Relaxed structures: Fd-3m Pd13Te3(100) on Pm-3m NbO(100)

1 cell of Pd13Te3(100) on 5 of NbO(100), with [01-1] along [012]; the film is strained by +4.4% and +4.4% in the plane and −7.6% along its normal. The learned potential PET-MAD placed the film on the substrate, for up to three pairs of terminations. DFT then relaxed up to 6 Å on each side of the interface, with the rest of the substrate held and the rest of the film rigid, and the same atoms of each slab alone.

The interface (45 Nb, 45 O, 52 Pd and 12 Te atoms), relaxed in r2SCAN+rVV10:
154
Lattice="4.2084 8.4168 0 -8.4168 4.2084 0 0 0 36" pbc="T T F"
O -4.215 2.11 6.541
O -0.007 2.11 6.541
O -6.321 4.214 6.54
O -2.112 4.214 6.54
O 2.096 4.214 6.54
O -4.215 6.318 6.541
O -0.007 6.318 6.541
O -2.112 8.422 6.54
O 2.096 8.422 6.54
O -4.215 10.527 6.541
Nb -2.105 2.116 6.67
Nb -6.314 6.325 6.67
Nb -2.105 6.325 6.67
Nb 2.103 6.325 6.67
Nb -2.105 10.533 6.67
Nb -4.213 2.11 8.562
Nb -0.005 2.11 8.562
Nb -6.315 4.202 8.563
Nb -2.107 4.202 8.563
Nb 2.101 4.202 8.563
Nb -4.213 6.319 8.562
Nb -0.005 6.319 8.562
Nb -2.107 8.41 8.563
Nb 2.101 8.41 8.563
Nb -4.213 10.527 8.562
O -0.004 0.006 8.732
O -4.212 4.214 8.732
O -0.004 4.214 8.732
O -4.212 8.423 8.732
O -0.004 8.423 8.732
O -4.213 2.107 10.757
Nb -2.107 2.11 10.828
O -0.005 2.107 10.757
O -6.324 4.215 10.756
O -2.115 4.215 10.756
O 2.093 4.215 10.756
Nb -6.316 6.318 10.828
O -4.213 6.315 10.757
Nb -2.107 6.318 10.828
O -0.005 6.315 10.757
Nb 2.101 6.318 10.828
O -2.115 8.424 10.756
O 2.093 8.424 10.756
O -4.213 10.524 10.757
Nb -2.107 10.526 10.828
Nb -6.319 4.206 12.844
Nb 2.098 4.213 12.842
Nb -4.215 6.314 12.832
Nb 2.097 8.436 12.848
Nb -4.21 10.524 12.833
O -0.006 0.003 12.899
Nb -4.203 2.108 12.86
Nb -0.023 2.11 12.859
O -4.213 4.211 12.905
Nb -2.109 4.208 12.877
O -0.007 4.212 12.905
Nb -0.011 6.316 12.853
O -4.213 8.421 12.894
Nb -2.106 8.425 12.85
O -0.004 8.423 12.901
O 2.102 4.217 14.935
O -4.223 6.318 14.901
O 2.108 8.434 14.932
O -4.202 10.518 14.938
O -4.207 2.121 14.986
Nb -2.104 2.138 15.03
O -0.012 2.089 14.971
O -6.323 4.203 14.966
O -2.126 4.218 15.02
Nb -6.349 6.311 14.988
Nb -2.098 6.297 15.015
O 0.001 6.328 14.95
Nb 2.097 6.332 14.983
O -2.113 8.409 14.958
Nb -2.079 10.506 15.021
O -0.027 4.219 16.646
O 0.004 8.418 16.788
O -4.218 4.195 16.924
O -8.406 4.22 17.039
Nb -6.291 4.208 17.047
Nb 2.077 4.208 17.02
Nb -4.265 6.307 16.976
O -4.224 8.416 17.008
Nb 2.137 8.375 17.037
Nb -4.187 10.517 16.994
Nb 0.007 2.163 17.118
Nb 0.073 6.3 17.076
Nb -2.105 8.397 17.068
Nb -0.015 10.477 17.1
Nb -2.075 4.315 17.2
Pd -2.236 10.536 18.83
Pd 2.401 6.143 18.939
Pd -6.361 6.264 18.879
Pd 0.335 4.329 19.218
Pd -1.109 7.19 19.196
Pd -3.592 6.193 19.298
Pd 1.513 8.598 19.433
Te -2.948 2.895 19.639
Pd -0.54 1.816 19.865
Pd -5.192 4.172 20.259
Te -4.019 11.889 20.39
Pd -3.187 8.567 20.625
Pd -1.807 5.013 20.732
Pd -0.555 9.57 20.653
Te -5.901 7.781 20.932
Pd 0.737 6.482 21.055
Pd -5.175 10.034 21.838
Pd -7.131 5.453 21.986
Pd -4.178 6.178 22.08
Pd 2.301 8.632 22.135
Pd 0.153 3.989 22.163
Te -1.307 7.523 22.237
Pd -2.208 10.914 22.195
Pd -3.248 3.187 22.304
Pd -1.937 5.415 23.506
Pd -0.052 9.388 23.476
Pd -3.26 8.611 23.566
Te -1.001 2.196 23.653
Te -5.239 4.353 23.688
Pd 1.148 6.431 23.703
Pd -6.183 7.666 23.742
Pd -4.218 11.564 23.743
Pd -7.304 5.407 24.945
Pd -3.096 3.302 25.093
Pd -0.068 4.315 25.092
Pd -4.107 6.33 25.096
Pd 2.124 8.693 25.095
Te -5.201 9.614 25.095
Pd -1.914 10.708 25.095
Pd -0.994 7.515 25.247
Pd 1.238 6.401 26.452
Pd -6.267 7.482 26.546
Pd -3.223 8.63 26.454
Te -2.022 5.433 26.603
Te 0.048 9.586 26.604
Pd -4.135 11.745 26.551
Pd -0.724 2.125 26.701
Pd -5.468 4.49 26.704
Pd -3.1 3.305 27.783
Pd -4.038 6.511 28.04
Pd 2.067 8.516 28.043
Pd -2.024 10.559 28.043
Pd 0.059 4.474 28.054
Pd -5.215 9.606 28.113
Pd -0.993 7.511 28.173
Te -7.317 5.388 28.354
Pd -1.131 2.329 29.39
Pd -5.058 4.294 29.395
Te 1.185 6.441 29.425
Pd -6.26 7.441 29.357
Te -3.172 8.607 29.415
Pd -4.138 11.739 29.37
Pd -2.176 5.124 29.477
Pd 0.199 9.894 29.477

The strained slab of Fd-3m Pd13Te3(100) alone (52 Pd and 12 Te atoms), relaxed in r2SCAN+rVV10:
64
Lattice="4.2084 8.4168 0 -8.4168 4.2084 0 0 0 24" pbc="T T F"
Te -2.94 3.31 6.936
Pd 0.357 4.084 7.047
Pd -0.782 7.599 7.046
Pd -5.174 9.339 6.973
Pd -7.183 5.338 7.099
Pd -4.235 6.379 7.051
Pd 2.14 8.172 7.075
Pd -2.078 10.277 7.076
Te -4.086 11.51 8.085
Pd -1.08 2.079 8.205
Pd -5.034 4.048 8.212
Pd -1.901 5.307 8.205
Pd 0.287 9.734 8.335
Pd 1.075 6.22 8.529
Te -6.138 7.364 8.45
Pd -2.995 8.258 8.533
Te -0.86 7.434 9.731
Pd -7.297 5.081 9.822
Pd -5.083 9.511 9.752
Pd 0.095 4.019 9.857
Pd -4.152 6.142 9.861
Pd 2.389 8.384 9.852
Pd -2.039 10.597 9.853
Pd -2.934 3.289 9.986
Pd 0.102 9.34 11.142
Pd -1.827 5.488 11.162
Te -0.909 2.04 11.324
Te -5.141 4.154 11.328
Pd 1.164 6.277 11.334
Pd -2.998 8.354 11.336
Pd -6.094 7.49 11.412
Pd -4.129 11.388 11.413
Pd -7.215 5.231 12.614
Pd -3.007 3.126 12.763
Pd 0.021 4.139 12.762
Pd -4.018 6.155 12.766
Pd 2.213 8.518 12.765
Te -5.112 9.439 12.765
Pd -1.825 10.532 12.764
Pd -0.905 7.339 12.917
Pd 1.327 6.225 14.121
Pd -3.134 8.454 14.124
Pd -6.178 7.306 14.216
Pd -4.046 11.569 14.221
Te -1.933 5.257 14.273
Te 0.137 9.41 14.274
Pd -0.635 1.949 14.371
Pd -5.379 4.314 14.374
Pd -3.011 3.13 15.453
Pd 0.148 4.298 15.724
Pd -3.949 6.335 15.71
Pd 2.156 8.34 15.713
Pd -1.935 10.384 15.713
Pd -0.903 7.335 15.843
Pd -5.126 9.43 15.783
Te -7.228 5.212 16.024
Pd -6.171 7.266 17.027
Pd -4.049 11.564 17.04
Pd -1.042 2.153 17.06
Pd -4.969 4.119 17.065
Pd -2.087 4.948 17.147
Te 1.274 6.265 17.095
Te -3.083 8.431 17.084
Pd 0.288 9.719 17.147

The interface (45 Nb, 45 O, 52 Pd and 12 Te atoms), relaxed in r2SCAN+rVV10:
154
Lattice="4.2084 8.4168 0 -8.4168 4.2084 0 0 0 38.4" pbc="T T F"
O -4.215 2.11 7.392
O -0.007 2.11 7.392
O -6.321 4.214 7.391
O -2.112 4.214 7.391
O 2.096 4.214 7.391
O -4.215 6.318 7.392
O -0.007 6.318 7.392
O -2.112 8.422 7.391
O 2.096 8.422 7.391
O -4.215 10.527 7.392
Nb -2.105 2.116 7.521
Nb -6.314 6.325 7.521
Nb -2.105 6.325 7.521
Nb 2.103 6.325 7.521
Nb -2.105 10.533 7.521
Nb -4.213 2.11 9.413
Nb -0.005 2.11 9.413
Nb -6.315 4.202 9.414
Nb -2.107 4.202 9.414
Nb 2.101 4.202 9.414
Nb -4.213 6.319 9.413
Nb -0.005 6.319 9.413
Nb -2.107 8.41 9.414
Nb 2.101 8.41 9.414
Nb -4.213 10.527 9.413
O -0.004 0.006 9.583
O -4.212 4.214 9.583
O -0.004 4.214 9.583
O -4.212 8.423 9.583
O -0.004 8.423 9.583
O -4.213 2.107 11.608
O -0.005 2.107 11.608
O -6.324 4.215 11.607
O -2.115 4.215 11.607
O 2.093 4.215 11.607
O -4.213 6.315 11.608
O -0.005 6.315 11.608
O -2.115 8.424 11.607
O 2.093 8.424 11.607
O -4.213 10.524 11.608
Nb -2.107 2.11 11.679
Nb -6.316 6.318 11.679
Nb -2.107 6.318 11.679
Nb 2.101 6.318 11.679
Nb -2.107 10.526 11.679
Nb -4.212 2.11 13.702
Nb -0.005 2.107 13.712
Nb -6.319 4.214 13.714
Nb -2.111 4.205 13.688
Nb 2.099 4.213 13.702
Nb -4.221 6.316 13.701
Nb -0.002 6.317 13.692
O -4.213 8.42 13.749
Nb -2.105 8.426 13.678
O -0.001 8.423 13.749
Nb 2.103 8.427 13.713
Nb -4.213 10.525 13.696
O -0.003 0.004 13.752
O -4.216 4.212 13.752
O -0.005 4.21 13.752
O -2.108 8.425 15.741
O -4.218 2.129 15.812
O -0.013 2.07 15.828
O -2.126 4.207 15.782
O -4.217 6.3 15.81
Nb -2.104 6.313 15.811
O 0.003 6.322 15.792
Nb 2.116 6.33 15.839
O -6.305 8.414 15.788
O 2.107 8.417 15.834
O -4.209 10.553 15.793
Nb -2.118 2.082 15.864
O -6.316 4.211 15.86
Nb -6.331 6.289 15.86
Nb -2.114 10.55 15.873
O -0.009 4.216 17.491
O -4.226 8.402 17.592
O 0.014 8.38 17.645
O -4.197 4.231 17.74
O -0.014 0.007 17.769
Nb -2.076 4.283 17.845
Nb -2.123 8.374 17.782
Nb 2.071 4.19 17.877
Nb -4.21 6.283 17.921
Nb 0.044 6.309 17.905
Nb -4.244 10.509 17.91
Nb 0.002 10.501 17.914
Nb -0.045 2.121 17.975
Nb -6.338 4.222 18.004
Nb 2.111 8.418 18.022
Pd -2.232 2.424 19.732
Pd -6.341 6.414 19.742
Pd -1.969 6.443 19.735
Pd 2.135 6.146 19.803
Pd -4.266 8.386 19.923
Pd 0.028 4.227 20.009
Te -1.526 9.49 20.209
Pd -4.811 3.505 20.381
Pd -3.588 11.102 20.392
Pd 0.973 8.448 20.488
Pd -0.218 1.03 20.709
Pd -4.205 5.996 21.37
Te -2.114 4.46 21.552
Pd -0.002 6.29 21.968
Pd 1.101 3.054 22.208
Pd 2.822 7.319 22.239
Te -6.55 4.39 22.277
Pd -2.414 1.9 22.378
Te -4.479 8.463 22.574
Pd -0.999 9.177 22.636
Pd -3.26 10.584 23.502
Pd -2.411 7.048 23.636
Pd -4.462 3.265 23.719
Pd -0.105 1.03 23.794
Pd 1.841 5.144 23.808
Te 1.024 8.206 23.848
Pd -1.173 4.163 23.918
Pd -5.389 6.181 23.883
Pd -2.368 1.873 25.138
Pd -0.125 6.39 25.14
Te 0.858 3.078 25.258
Te -3.35 5.183 25.259
Pd 2.961 7.288 25.26
Pd -1.247 9.392 25.259
Pd -6.577 3.975 25.38
Pd -4.333 8.494 25.378
Pd -5.623 6.316 26.606
Pd -0.258 1.128 26.729
Pd -4.24 3.093 26.71
Pd -1.267 4.152 26.727
Pd 1.741 5.154 26.727
Pd -2.221 7.153 26.713
Pd 0.981 8.278 26.837
Te -3.162 10.344 26.766
Pd 3.289 7.129 28.042
Pd -1.119 9.329 28.112
Pd -6.51 4.109 28.166
Pd -3.705 5.359 28.204
Pd -4.4 8.351 28.163
Te -2.322 2.022 28.342
Pd 0.721 3.156 28.413
Te -0.208 6.262 28.351
Pd -1.592 4.302 29.517
Pd -0.336 0.927 29.645
Pd -4.361 3.001 29.604
Pd 1.872 5.341 29.646
Te -5.697 6.34 29.637
Pd -2.222 7.303 29.603
Pd 1.205 8.173 29.611
Pd -2.974 10.246 29.745
Pd -6.462 4.192 30.898
Pd -4.442 8.248 30.892
Pd -3.726 5.369 30.954
Te 3.439 7.06 30.991

The strained slab of Fd-3m Pd13Te3(100) alone (52 Pd and 12 Te atoms), relaxed in r2SCAN+rVV10:
64
Lattice="4.2084 8.4168 0 -8.4168 4.2084 0 0 0 25.6" pbc="T T F"
Pd 0.518 3.237 7.135
Te -0.742 9.136 7.075
Pd -2.189 2.067 7.159
Pd -0.183 6.099 7.163
Pd 1.259 8.121 8.31
Pd -4.453 2.964 8.433
Te -1.429 4.203 8.419
Pd -2.245 7.395 8.432
Pd -2.936 10.235 8.386
Pd -0.139 0.866 8.492
Pd 2.01 5.192 8.495
Pd -5.747 6.374 8.568
Pd -3.415 5.213 9.633
Te -6.485 4.069 9.661
Te -4.351 8.356 9.656
Pd -2.246 1.993 9.917
Pd 0.568 3.212 9.895
Pd -0.158 6.199 9.92
Pd 3.121 7.199 9.948
Pd -0.857 9.191 10.027
Pd -3.188 10.353 11.186
Pd -4.436 3.198 11.322
Pd -5.413 6.215 11.34
Pd -2.43 7.239 11.324
Te 1.108 8.203 11.308
Pd 0.013 0.931 11.354
Pd 2.049 5.034 11.353
Pd -1.39 4.191 11.46
Pd -2.339 1.85 12.678
Pd -0.097 6.367 12.68
Te 0.887 3.056 12.798
Te -3.322 5.16 12.8
Pd 2.989 7.266 12.8
Pd -1.218 9.37 12.799
Pd -6.549 3.953 12.92
Pd -4.305 8.472 12.918
Pd -5.595 6.294 14.146
Pd -4.212 3.07 14.25
Pd -0.23 1.106 14.269
Pd -1.238 4.129 14.267
Pd 1.77 5.131 14.267
Pd -2.192 7.131 14.254
Te -3.134 10.322 14.306
Pd 1.01 8.256 14.377
Pd 3.317 7.107 15.582
Pd -6.481 4.087 15.706
Pd -3.677 5.336 15.744
Pd -4.372 8.329 15.703
Pd -1.091 9.307 15.652
Te -2.294 2 15.882
Te -0.18 6.24 15.891
Pd 0.75 3.133 15.953
Pd -4.333 2.979 17.144
Pd -1.564 4.279 17.058
Pd -2.193 7.281 17.143
Pd -0.308 0.904 17.185
Pd 1.9 5.319 17.186
Te -5.669 6.318 17.177
Pd 1.234 8.151 17.151
Pd -2.946 10.223 17.286
Pd -6.434 4.17 18.438
Pd -4.414 8.226 18.432
Pd -3.698 5.347 18.494
Te 3.467 7.038 18.531

The interface (45 Nb, 45 O, 52 Pd and 12 Te atoms), relaxed in r2SCAN+rVV10:
154
Lattice="4.2084 8.4168 0 -8.4168 4.2084 0 0 0 38.4" pbc="T T F"
O -4.215 2.11 7.414
O -0.007 2.11 7.414
O -6.321 4.214 7.412
O -2.112 4.214 7.412
O 2.096 4.214 7.412
O -4.215 6.318 7.414
O -0.007 6.318 7.414
O -2.112 8.422 7.412
O 2.096 8.422 7.412
O -4.215 10.527 7.414
Nb -2.105 2.116 7.543
Nb -6.314 6.325 7.543
Nb -2.105 6.325 7.543
Nb 2.103 6.325 7.543
Nb -2.105 10.533 7.543
Nb -4.213 2.11 9.435
Nb -0.005 2.11 9.435
Nb -6.315 4.202 9.435
Nb -2.107 4.202 9.435
Nb 2.101 4.202 9.435
Nb -4.213 6.319 9.435
Nb -0.005 6.319 9.435
Nb -2.107 8.41 9.435
Nb 2.101 8.41 9.435
Nb -4.213 10.527 9.435
O -0.004 0.006 9.604
O -4.212 4.214 9.604
O -0.004 4.214 9.604
O -4.212 8.423 9.604
O -0.004 8.423 9.604
O -4.213 2.107 11.629
O -0.005 2.107 11.629
O -6.324 4.215 11.628
O -2.115 4.215 11.628
O 2.093 4.215 11.628
O -4.213 6.315 11.629
O -0.005 6.315 11.629
O -2.115 8.424 11.628
O 2.093 8.424 11.628
O -4.213 10.524 11.629
Nb -2.107 2.11 11.701
Nb -6.316 6.318 11.701
Nb -2.107 6.318 11.701
Nb 2.101 6.318 11.701
Nb -2.107 10.526 11.701
Nb -4.216 2.111 13.713
Nb -0.003 2.114 13.728
Nb -6.322 4.221 13.707
Nb -2.108 4.21 13.713
Nb 2.1 4.211 13.739
Nb -4.216 6.32 13.715
Nb -0.002 6.317 13.723
Nb -2.109 8.421 13.709
Nb 2.099 8.417 13.729
Nb -4.225 10.532 13.728
O -0.008 0.01 13.775
O -4.216 4.214 13.77
O -0.004 4.214 13.776
O -4.215 8.426 13.773
O -0.001 8.421 13.773
O -6.354 4.221 15.809
O -2.092 4.22 15.798
O -4.213 6.3 15.803
O -0.002 6.306 15.835
O -2.115 8.429 15.8
Nb -2.136 10.528 15.837
O -0.007 10.514 15.797
Nb -2.094 2.119 15.875
O -0.002 2.099 15.872
O 2.088 4.221 15.857
Nb -6.323 6.344 15.89
Nb -2.101 6.322 15.857
Nb 2.099 6.323 15.895
O 2.122 8.432 15.857
O -4.226 10.543 15.857
O -4.24 4.186 17.624
O -4.229 8.424 17.598
O 0.031 4.213 17.703
O -0.009 8.428 17.657
O -0.02 0.042 17.904
Nb -4.209 2.106 17.878
Nb -6.327 4.188 17.855
Nb -2.132 4.186 17.89
Nb -4.195 6.336 17.881
Nb -0.043 6.346 17.939
Nb -2.128 8.463 17.88
Nb 0 2.154 18.022
Nb 2.116 4.233 18.034
Nb 2.08 8.432 17.958
Nb -4.232 10.542 18.024
Pd -6.084 6.084 19.677
Pd -1.925 10.598 19.722
Pd -2.306 2.174 19.762
Pd 1.884 6.432 19.809
Te -2.15 6.878 20.139
Pd -0.844 4.599 20.192
Pd -3.603 4.696 20.202
Pd -4.145 8.867 20.168
Pd -0.011 8.749 20.526
Pd -4.228 11.644 20.838
Pd 1.668 3.996 20.923
Pd -0.016 1.776 21.105
Te -6.063 4.217 21.514
Pd -3.823 2.745 22.017
Pd -4.446 6.606 22.049
Te 1.925 8.09 22.18
Pd -2.268 9.977 22.328
Pd -5.244 9.535 22.549
Pd -1.427 7.181 22.567
Te -0.265 3.993 22.727
Pd -2.579 4.854 23.581
Pd -1.468 1.769 23.657
Pd 0.852 6.184 23.689
Pd -6.567 7.088 23.795
Pd -4.318 11.684 23.785
Te -3.444 8.245 23.899
Pd -0.038 9.236 23.852
Pd -5.415 4.054 23.989
Pd -4.316 6.276 25.174
Pd -2.376 10.188 25.173
Te -3.346 2.971 25.294
Te -7.555 5.076 25.293
Pd -1.241 7.18 25.293
Pd -5.449 9.284 25.294
Pd -0.107 4.172 25.412
Pd 1.832 8.082 25.414
Pd -1.168 1.882 26.594
Pd -2.386 5.079 26.723
Pd -0.235 9.427 26.717
Pd -5.498 4.016 26.759
Te 0.714 6.188 26.818
Pd -6.442 7.028 26.756
Pd -4.221 11.433 26.76
Pd -3.451 8.23 26.865
Pd -5.695 9.419 28.068
Pd -3.123 2.907 28.213
Pd -1.247 7.325 28.165
Pd 1.97 8.255 28.211
Pd -0.194 3.876 28.279
Te -4.38 6.049 28.329
Te -2.27 10.17 28.335
Pd -7.689 5.145 28.435
Pd -5.52 3.854 29.536
Pd -2.153 5.242 29.544
Pd 0.593 6.12 29.699
Pd -6.394 7.237 29.672
Pd -3.606 8.28 29.687
Pd -0.178 9.344 29.664
Pd -4.24 11.249 29.656
Te -1.284 1.889 29.78
Pd -3.252 3.196 30.923
Pd 1.994 8.131 30.915
Pd -4.367 5.842 30.961
Te -5.722 9.496 30.978

The strained slab of Fd-3m Pd13Te3(100) alone (52 Pd and 12 Te atoms), relaxed in r2SCAN+rVV10:
64
Lattice="4.2084 8.4168 0 -8.4168 4.2084 0 0 0 25.6" pbc="T T F"
Te -2.169 7.299 7.131
Pd -1.906 10.011 7.205
Pd -5.173 6.227 7.274
Pd 2.163 6.339 7.853
Pd -4.18 8.672 7.898
Pd -0.341 5.64 8.001
Te -5.541 3.915 8.371
Pd -2.96 5.036 8.36
Pd 0.067 8.596 8.385
Pd 1.625 3.721 8.546
Pd -3.887 11.428 8.504
Te 2.637 9.079 8.617
Pd -1.008 3.205 9.089
Pd -3.643 2.657 9.582
Pd -7.371 5.416 9.559
Pd -4.598 6.513 9.904
Pd -1.639 7.155 9.945
Pd -2.141 9.985 9.92
Pd -5.252 9.457 10.148
Pd 1.498 7.365 10.338
Te 0.27 5.048 10.48
Pd -1.492 1.534 11.221
Pd -2.45 4.787 11.198
Pd -5.455 4.04 11.334
Pd -4.24 11.659 11.283
Pd -6.678 7.183 11.437
Pd -0.108 9.244 11.441
Te -3.418 8.239 11.463
Pd -4.359 6.264 12.699
Pd -2.419 10.176 12.698
Te -3.39 2.959 12.819
Te -7.599 5.063 12.818
Pd -1.284 7.168 12.818
Pd -5.492 9.271 12.82
Pd -0.151 4.16 12.937
Pd 1.789 8.07 12.939
Pd -1.211 1.87 14.12
Pd -2.43 5.066 14.248
Pd -0.279 9.415 14.242
Pd -5.541 4.004 14.284
Te 0.671 6.176 14.343
Pd -6.485 7.016 14.281
Pd -4.264 11.421 14.285
Pd -3.494 8.218 14.39
Pd -5.738 9.407 15.593
Pd -3.166 2.894 15.738
Pd -1.29 7.312 15.69
Pd 1.927 8.243 15.736
Pd -0.238 3.864 15.804
Te -4.423 6.037 15.854
Te -2.313 10.157 15.86
Pd -7.732 5.133 15.96
Pd -5.564 3.842 17.061
Pd -2.196 5.23 17.069
Pd 0.55 6.108 17.224
Pd -6.437 7.225 17.197
Pd -3.65 8.268 17.212
Pd -0.221 9.331 17.189
Pd -4.284 11.236 17.181
Te -1.327 1.876 17.305
Pd -3.295 3.184 18.448
Pd 1.951 8.119 18.44
Pd -4.41 5.829 18.486
Te -5.765 9.484 18.503
